Relaxed structures from a DFT study of W at the Σ17 (530)[001] symmetric tilt grain boundary in bcc Mo

They can include metastable forms and reference structures, such as a clean host or a free molecule. Learned potentials proposed many of the starting structures, and made any amorphous part.

A periodic cell (Mo143W), relaxed in r2SCAN with the first 24 atoms held:
144
Lattice="9.4523 0 0 4.7262 9.186 0 0 0 26.3686" pbc="T T T"
Mo 3.284 4.9 0.523
Mo 6.435 4.9 0.523
Mo 9.585 4.9 0.523
Mo 4.811 7.105 0.649
Mo 7.962 7.105 0.649
Mo 11.112 7.105 0.649
Mo 2.116 0.154 1.606
Mo 5.267 0.154 1.606
Mo 8.418 0.154 1.606
Mo 3.649 2.293 1.946
Mo 6.8 2.293 1.946
Mo 9.951 2.293 1.946
Mo 6.012 6.886 24.422
Mo 9.163 6.886 24.422
Mo 12.314 6.886 24.422
Mo 4.479 4.747 24.763
Mo 7.63 4.747 24.763
Mo 10.781 4.747 24.763
Mo 2.448 2.512 25.72
Mo 5.598 2.512 25.72
Mo 8.749 2.512 25.72
Mo 0.921 0.307 25.845
Mo 4.072 0.307 25.845
Mo 7.223 0.307 25.845
Mo 5.048 4.445 2.581
Mo 8.198 4.445 2.581
Mo 11.349 4.445 2.581
Mo 3.482 6.639 3.041
Mo 6.633 6.639 3.041
Mo 9.783 6.639 3.041
Mo 5.146 8.758 3.645
Mo 8.297 8.758 3.645
Mo 11.448 8.758 3.645
Mo 1.992 1.773 4.176
Mo 5.143 1.773 4.176
Mo 8.294 1.773 4.176
Mo 3.542 3.918 4.699
Mo 6.693 3.918 4.699
Mo 9.844 3.918 4.7
Mo 5.115 6.079 5.236
Mo 8.265 6.079 5.235
Mo 11.416 6.079 5.235
Mo 6.7 8.233 5.79
Mo 9.851 8.233 5.791
Mo 13.002 8.233 5.79
Mo 3.551 1.211 6.315
Mo 6.702 1.212 6.315
Mo 9.853 1.211 6.315
Mo 1.967 3.372 6.871
Mo 5.118 3.372 6.872
Mo 8.268 3.372 6.872
Mo 3.544 5.536 7.394
Mo 6.695 5.536 7.395
Mo 9.846 5.536 7.394
Mo 5.131 7.689 7.949
Mo 8.281 7.69 7.948
Mo 11.432 7.689 7.948
Mo 1.976 0.666 8.486
Mo 5.127 0.666 8.486
Mo 8.278 0.666 8.486
Mo 3.525 2.809 9.013
Mo 6.675 2.811 9.013
Mo 9.826 2.809 9.01
Mo 5.096 5.011 9.541
Mo 8.248 5.012 9.541
Mo 11.399 5.01 9.54
Mo 6.765 7.131 10.143
Mo 9.914 7.13 10.144
Mo 13.064 7.129 10.141
Mo 0.472 0.138 10.6
Mo 3.623 0.137 10.602
Mo 6.774 0.137 10.598
Mo 1.867 2.287 11.246
Mo 5.016 2.292 11.246
Mo 8.164 2.287 11.248
Mo 3.398 4.436 11.581
Mo 6.553 4.441 11.58
Mo 9.704 4.428 11.577
Mo 5.434 6.676 12.539
W 8.577 6.672 12.537
Mo 11.727 6.674 12.54
Mo 6.964 8.872 12.663
Mo 10.118 8.879 12.658
Mo 13.266 8.869 12.659
Mo 4.594 4.285 13.709
Mo 7.742 4.286 13.71
Mo 10.892 4.291 13.711
Mo 3.06 2.093 13.85
Mo 9.363 2.088 13.844
Mo 6.21 2.091 13.854
Mo 5.756 9.036 14.79
Mo 8.908 9.034 14.785
Mo 12.06 9.036 14.788
Mo 4.229 6.892 15.132
Mo 7.379 6.893 15.125
Mo 10.528 6.894 15.128
Mo 2.823 4.745 15.77
Mo 5.973 4.745 15.77
Mo 9.125 4.744 15.77
Mo 4.39 2.548 16.227
Mo 7.541 2.549 16.229
Mo 10.692 2.549 16.226
Mo 2.726 0.426 16.829
Mo 5.876 0.426 16.829
Mo 9.027 0.426 16.831
Mo 5.881 7.414 17.361
Mo 9.032 7.413 17.359
Mo 12.182 7.413 17.359
Mo 4.335 5.266 17.885
Mo 7.486 5.267 17.884
Mo 10.637 5.267 17.884
Mo 2.763 3.103 18.422
Mo 5.913 3.103 18.422
Mo 9.064 3.104 18.422
Mo 1.178 0.95 18.974
Mo 4.329 0.95 18.974
Mo 7.48 0.949 18.974
Mo 4.327 7.97 19.499
Mo 7.478 7.97 19.499
Mo 10.629 7.97 19.499
Mo 5.911 5.811 20.055
Mo 9.062 5.811 20.054
Mo 12.213 5.811 20.054
Mo 4.334 3.644 20.58
Mo 7.484 3.645 20.58
Mo 10.635 3.645 20.58
Mo 2.75 1.49 21.133
Mo 5.9 1.49 21.133
Mo 9.051 1.49 21.134
Mo 5.903 8.514 21.67
Mo 9.053 8.514 21.67
Mo 12.204 8.514 21.67
Mo 4.357 6.368 22.193
Mo 7.508 6.368 22.194
Mo 10.658 6.368 22.194
Mo 2.787 4.168 22.723
Mo 5.938 4.168 22.723
Mo 9.089 4.168 22.723
Mo 1.122 2.047 23.33
Mo 4.272 2.047 23.33
Mo 7.423 2.047 23.33
Mo 7.415 9.037 23.786
Mo 10.566 9.037 23.786
Mo 13.717 9.037 23.787

A slab (Mo143W), relaxed in r2SCAN with the first 24 atoms held:
144
Lattice="9.4523 0 0 4.7262 9.186 0 0 0 38.2" pbc="T T F"
Mo 6.023 6.921 17.161
Mo 9.173 6.921 17.161
Mo 12.324 6.921 17.161
Mo 4.504 4.785 17.497
Mo 7.655 4.785 17.497
Mo 10.805 4.785 17.497
Mo 2.467 2.535 18.453
Mo 5.617 2.535 18.453
Mo 8.768 2.535 18.453
Mo 0.922 0.34 18.576
Mo 4.073 0.34 18.576
Mo 7.224 0.34 18.576
Mo 3.309 4.919 19.626
Mo 6.46 4.919 19.626
Mo 9.611 4.919 19.626
Mo 4.865 7.111 19.786
Mo 8.016 7.111 19.786
Mo 11.166 7.111 19.786
Mo 2.136 0.156 20.697
Mo 5.287 0.156 20.697
Mo 8.438 0.156 20.697
Mo 3.657 2.296 21.05
Mo 6.808 2.296 21.05
Mo 9.958 2.296 21.05
Mo 4.354 4.059 6.493
Mo 7.505 4.058 6.492
Mo 10.655 4.058 6.492
Mo 2.773 2.102 6.913
Mo 5.924 2.102 6.913
Mo 9.075 2.102 6.913
Mo 5.922 9.108 7.472
Mo 9.073 9.108 7.472
Mo 12.224 9.108 7.472
Mo 4.345 6.979 7.935
Mo 7.496 6.979 7.935
Mo 10.647 6.979 7.935
Mo 2.772 4.779 8.416
Mo 5.923 4.779 8.416
Mo 9.074 4.778 8.416
Mo 4.348 2.586 9.037
Mo 7.499 2.586 9.037
Mo 10.65 2.586 9.037
Mo 2.77 0.433 9.54
Mo 5.921 0.433 9.54
Mo 9.071 0.433 9.54
Mo 5.922 7.448 10.056
Mo 9.073 7.448 10.056
Mo 12.224 7.448 10.056
Mo 4.35 5.302 10.603
Mo 7.501 5.302 10.603
Mo 10.652 5.302 10.603
Mo 2.771 3.144 11.171
Mo 5.921 3.144 11.171
Mo 9.072 3.144 11.171
Mo 1.195 0.974 11.715
Mo 4.346 0.974 11.714
Mo 7.496 0.974 11.715
Mo 4.346 8.01 12.23
Mo 7.497 8.01 12.23
Mo 10.648 8.01 12.23
Mo 5.926 5.857 12.777
Mo 9.076 5.857 12.777
Mo 12.227 5.857 12.777
Mo 4.348 3.685 13.319
Mo 7.499 3.685 13.319
Mo 10.65 3.685 13.319
Mo 2.765 1.529 13.872
Mo 5.916 1.529 13.872
Mo 9.067 1.529 13.872
Mo 5.919 8.548 14.403
Mo 9.069 8.549 14.403
Mo 12.22 8.549 14.403
Mo 4.373 6.406 14.928
Mo 7.524 6.406 14.928
Mo 10.674 6.406 14.928
Mo 2.802 4.208 15.452
Mo 5.952 4.208 15.452
Mo 9.103 4.208 15.452
Mo 1.131 2.083 16.062
Mo 4.281 2.083 16.062
Mo 7.432 2.083 16.062
Mo 7.426 9.075 16.515
Mo 10.577 9.075 16.515
Mo 13.727 9.075 16.515
Mo 5.074 4.442 21.68
Mo 8.225 4.442 21.68
Mo 11.376 4.442 21.681
Mo 3.503 6.64 22.147
Mo 6.654 6.64 22.148
Mo 9.804 6.64 22.147
Mo 5.165 8.767 22.747
Mo 8.316 8.767 22.747
Mo 11.467 8.767 22.747
Mo 2.012 1.775 23.276
Mo 5.163 1.775 23.276
Mo 8.313 1.775 23.276
Mo 3.562 3.919 23.8
Mo 6.712 3.919 23.8
Mo 9.863 3.919 23.8
Mo 5.134 6.085 24.33
Mo 8.285 6.085 24.33
Mo 11.436 6.085 24.33
Mo 6.716 8.241 24.884
Mo 9.868 8.241 24.884
Mo 13.019 8.242 24.884
Mo 3.567 1.226 25.427
Mo 6.719 1.227 25.427
Mo 9.869 1.226 25.427
Mo 1.988 3.38 25.973
Mo 5.139 3.379 25.973
Mo 8.29 3.38 25.973
Mo 3.564 5.53 26.489
Mo 6.713 5.53 26.489
Mo 9.865 5.53 26.49
Mo 5.138 7.7 27.033
Mo 8.288 7.701 27.032
Mo 11.441 7.701 27.031
Mo 1.991 0.673 27.601
Mo 5.143 0.671 27.601
Mo 8.295 0.673 27.601
Mo 3.565 2.817 28.148
Mo 6.714 2.817 28.148
Mo 9.865 2.817 28.149
Mo 5.138 4.988 28.663
Mo 8.287 4.987 28.663
Mo 11.441 4.988 28.663
Mo 6.717 7.142 29.168
W 9.867 7.145 29.169
Mo 13.018 7.142 29.168
Mo 0.414 0.148 29.789
Mo 3.564 0.148 29.788
Mo 6.717 0.148 29.788
Mo 1.986 2.349 30.271
Mo 8.29 2.349 30.271
Mo 5.138 2.35 30.27
Mo 3.564 4.477 30.733
Mo 6.714 4.477 30.733
Mo 9.865 4.483 30.732
Mo 5.14 6.656 31.288
Mo 8.289 6.655 31.295
Mo 11.444 6.656 31.295
Mo 6.721 8.618 31.711
Mo 9.872 8.616 31.712
Mo 13.025 8.619 31.711

A slab (Mo143W), relaxed in r2SCAN with the first 24 atoms held:
144
Lattice="9.4523 0 0 4.7262 9.186 0 0 0 38.2" pbc="T T F"
Mo 6.023 6.921 17.161
Mo 9.173 6.921 17.161
Mo 12.324 6.921 17.161
Mo 4.504 4.785 17.497
Mo 7.655 4.785 17.497
Mo 10.805 4.785 17.497
Mo 2.467 2.535 18.453
Mo 5.617 2.535 18.453
Mo 8.768 2.535 18.453
Mo 0.922 0.34 18.576
Mo 4.073 0.34 18.576
Mo 7.224 0.34 18.576
Mo 3.309 4.919 19.626
Mo 6.46 4.919 19.626
Mo 9.611 4.919 19.626
Mo 4.865 7.111 19.786
Mo 8.016 7.111 19.786
Mo 11.166 7.111 19.786
Mo 2.136 0.156 20.697
Mo 5.287 0.156 20.697
Mo 8.438 0.156 20.697
Mo 3.657 2.296 21.05
Mo 6.808 2.296 21.05
Mo 9.958 2.296 21.05
Mo 4.354 4.057 6.494
Mo 7.505 4.056 6.493
Mo 10.655 4.056 6.493
Mo 2.773 2.1 6.914
Mo 5.924 2.1 6.914
Mo 9.075 2.1 6.913
Mo 5.922 9.107 7.472
Mo 9.073 9.107 7.472
Mo 12.224 9.107 7.472
Mo 4.345 6.978 7.935
Mo 7.496 6.979 7.935
Mo 10.647 6.979 7.935
Mo 2.772 4.778 8.417
Mo 5.923 4.778 8.417
Mo 9.074 4.777 8.417
Mo 4.349 2.585 9.038
Mo 7.499 2.585 9.037
Mo 10.65 2.585 9.038
Mo 2.77 0.432 9.541
Mo 5.921 0.432 9.541
Mo 9.071 0.432 9.541
Mo 5.922 7.447 10.056
Mo 9.073 7.447 10.056
Mo 12.224 7.447 10.056
Mo 4.35 5.301 10.604
Mo 7.501 5.301 10.604
Mo 10.652 5.301 10.604
Mo 2.771 3.144 11.171
Mo 5.922 3.144 11.171
Mo 9.072 3.144 11.171
Mo 1.195 0.974 11.715
Mo 4.346 0.974 11.715
Mo 7.497 0.974 11.715
Mo 4.346 8.009 12.23
Mo 7.497 8.009 12.23
Mo 10.648 8.009 12.23
Mo 5.926 5.856 12.777
Mo 9.076 5.856 12.777
Mo 12.227 5.856 12.777
Mo 4.348 3.685 13.32
Mo 7.499 3.685 13.32
Mo 10.65 3.685 13.32
Mo 2.765 1.529 13.872
Mo 5.916 1.529 13.872
Mo 9.067 1.529 13.872
Mo 5.919 8.548 14.403
Mo 9.07 8.548 14.403
Mo 12.22 8.548 14.403
Mo 4.373 6.406 14.928
Mo 7.524 6.406 14.928
Mo 10.674 6.406 14.928
Mo 2.802 4.208 15.453
Mo 5.952 4.208 15.453
Mo 9.103 4.208 15.453
Mo 1.131 2.083 16.062
Mo 4.282 2.083 16.062
Mo 7.432 2.083 16.062
Mo 7.426 9.075 16.515
Mo 10.577 9.074 16.516
Mo 13.728 9.074 16.515
Mo 5.074 4.442 21.68
Mo 8.225 4.443 21.68
Mo 11.375 4.442 21.68
Mo 3.503 6.641 22.147
Mo 6.653 6.641 22.147
Mo 9.804 6.64 22.147
Mo 5.164 8.767 22.747
Mo 8.315 8.767 22.747
Mo 11.466 8.767 22.747
Mo 2.012 1.776 23.276
Mo 5.162 1.776 23.276
Mo 8.313 1.776 23.275
Mo 3.561 3.92 23.799
Mo 6.712 3.92 23.8
Mo 9.862 3.919 23.8
Mo 5.133 6.085 24.33
Mo 8.284 6.085 24.33
Mo 11.435 6.085 24.33
Mo 6.716 8.242 24.884
Mo 9.867 8.242 24.884
Mo 13.017 8.242 24.884
Mo 3.567 1.228 25.425
Mo 6.716 1.228 25.425
Mo 9.868 1.227 25.425
Mo 1.987 3.381 25.973
Mo 5.138 3.381 25.973
Mo 8.288 3.381 25.973
Mo 3.561 5.531 26.489
Mo 6.712 5.531 26.489
Mo 9.863 5.53 26.489
Mo 5.136 7.701 27.032
Mo 8.288 7.701 27.032
Mo 11.437 7.701 27.031
Mo 1.992 0.673 27.597
Mo 5.141 0.673 27.599
Mo 8.291 0.673 27.597
Mo 3.562 2.82 28.148
Mo 6.713 2.819 28.148
Mo 9.864 2.818 28.148
Mo 5.136 4.99 28.664
Mo 8.287 4.989 28.664
Mo 11.437 4.99 28.664
Mo 6.716 7.144 29.166
Mo 9.865 7.143 29.166
Mo 13.015 7.144 29.166
W 0.412 0.148 29.779
Mo 3.562 0.15 29.789
Mo 6.714 0.15 29.789
Mo 1.982 2.347 30.269
Mo 5.135 2.35 30.269
Mo 8.289 2.346 30.269
Mo 3.563 4.482 30.734
Mo 6.711 4.482 30.734
Mo 9.863 4.479 30.733
Mo 5.139 6.663 31.29
Mo 8.287 6.657 31.288
Mo 11.441 6.658 31.289
Mo 6.722 8.613 31.722
Mo 9.869 8.624 31.704
Mo 13.017 8.611 31.723

A slab (Mo143W), relaxed in r2SCAN with the first 24 atoms held:
144
Lattice="9.4523 0 0 4.7262 9.186 0 0 0 38.2" pbc="T T F"
Mo 6.023 6.921 17.161
Mo 9.173 6.921 17.161
Mo 12.324 6.921 17.161
Mo 4.504 4.785 17.497
Mo 7.655 4.785 17.497
Mo 10.805 4.785 17.497
Mo 2.467 2.535 18.453
Mo 5.617 2.535 18.453
Mo 8.768 2.535 18.453
Mo 0.922 0.34 18.576
Mo 4.073 0.34 18.576
Mo 7.224 0.34 18.576
Mo 3.309 4.919 19.626
Mo 6.46 4.919 19.626
Mo 9.611 4.919 19.626
Mo 4.865 7.111 19.786
Mo 8.016 7.111 19.786
Mo 11.166 7.111 19.786
Mo 2.136 0.156 20.697
Mo 5.287 0.156 20.697
Mo 8.438 0.156 20.697
Mo 3.657 2.296 21.05
Mo 6.808 2.296 21.05
Mo 9.958 2.296 21.05
Mo 4.353 4.055 6.492
Mo 7.504 4.055 6.492
Mo 10.655 4.055 6.492
Mo 2.773 2.098 6.912
Mo 5.924 2.098 6.912
Mo 9.074 2.098 6.912
Mo 5.922 9.105 7.471
Mo 9.073 9.105 7.471
Mo 12.224 9.105 7.471
Mo 4.345 6.976 7.934
Mo 7.495 6.976 7.934
Mo 10.646 6.976 7.934
Mo 2.772 4.776 8.415
Mo 5.923 4.776 8.416
Mo 9.074 4.776 8.415
Mo 4.348 2.583 9.036
Mo 7.499 2.583 9.036
Mo 10.65 2.583 9.036
Mo 2.769 0.431 9.54
Mo 5.92 0.431 9.54
Mo 9.071 0.431 9.54
Mo 5.922 7.445 10.055
Mo 9.073 7.445 10.055
Mo 12.223 7.445 10.055
Mo 4.35 5.3 10.603
Mo 7.501 5.3 10.603
Mo 10.652 5.3 10.603
Mo 2.77 3.142 11.171
Mo 5.921 3.142 11.171
Mo 9.072 3.142 11.171
Mo 1.195 0.972 11.714
Mo 4.346 0.972 11.714
Mo 7.496 0.972 11.714
Mo 4.346 8.008 12.229
Mo 7.497 8.008 12.229
Mo 10.647 8.008 12.229
Mo 5.925 5.855 12.777
Mo 9.076 5.855 12.776
Mo 12.227 5.855 12.777
Mo 4.348 3.684 13.319
Mo 7.499 3.684 13.319
Mo 10.65 3.684 13.319
Mo 2.765 1.528 13.872
Mo 5.916 1.528 13.872
Mo 9.067 1.528 13.872
Mo 5.919 8.547 14.402
Mo 9.069 8.547 14.402
Mo 12.22 8.547 14.402
Mo 4.372 6.405 14.927
Mo 7.523 6.405 14.927
Mo 10.674 6.405 14.927
Mo 2.802 4.208 15.453
Mo 5.952 4.207 15.453
Mo 9.103 4.207 15.453
Mo 1.131 2.083 16.062
Mo 4.282 2.083 16.062
Mo 7.432 2.083 16.062
Mo 7.426 9.074 16.515
Mo 10.577 9.074 16.515
Mo 13.727 9.074 16.515
Mo 5.074 4.441 21.68
Mo 8.225 4.441 21.68
Mo 11.376 4.441 21.68
Mo 3.504 6.639 22.147
Mo 6.655 6.639 22.147
Mo 9.805 6.639 22.147
Mo 5.166 8.765 22.747
Mo 8.316 8.765 22.747
Mo 11.467 8.765 22.746
Mo 2.012 1.772 23.276
Mo 5.163 1.773 23.276
Mo 8.314 1.772 23.276
Mo 3.562 3.916 23.8
Mo 6.713 3.916 23.8
Mo 9.863 3.916 23.8
Mo 5.135 6.082 24.33
Mo 8.286 6.082 24.329
Mo 11.436 6.082 24.329
Mo 6.718 8.238 24.885
Mo 9.869 8.238 24.885
Mo 13.019 8.238 24.885
Mo 3.568 1.223 25.427
Mo 6.719 1.222 25.427
Mo 9.87 1.222 25.427
Mo 1.989 3.375 25.972
Mo 5.139 3.376 25.974
Mo 8.29 3.375 25.972
Mo 3.565 5.526 26.489
Mo 6.713 5.526 26.489
Mo 9.865 5.527 26.485
Mo 5.139 7.695 27.033
Mo 8.289 7.696 27.031
Mo 11.441 7.696 27.032
Mo 1.993 0.667 27.601
Mo 5.144 0.666 27.601
Mo 8.294 0.666 27.6
Mo 3.565 2.811 28.15
Mo 6.715 2.811 28.149
Mo 9.866 2.81 28.148
Mo 5.139 4.983 28.663
Mo 8.288 4.985 28.657
Mo 11.442 4.985 28.657
Mo 6.718 7.135 29.169
Mo 9.868 7.137 29.167
Mo 13.019 7.135 29.169
Mo 0.415 0.139 29.791
Mo 3.566 0.141 29.789
Mo 6.717 0.141 29.79
Mo 1.984 2.34 30.275
Mo 5.139 2.344 30.271
Mo 8.292 2.339 30.274
Mo 3.558 4.47 30.737
Mo 6.723 4.471 30.736
W 9.867 4.481 30.718
Mo 5.142 6.644 31.289
Mo 8.299 6.644 31.293
Mo 11.436 6.643 31.292
Mo 6.716 8.614 31.707
Mo 9.873 8.613 31.712
Mo 13.029 8.617 31.707
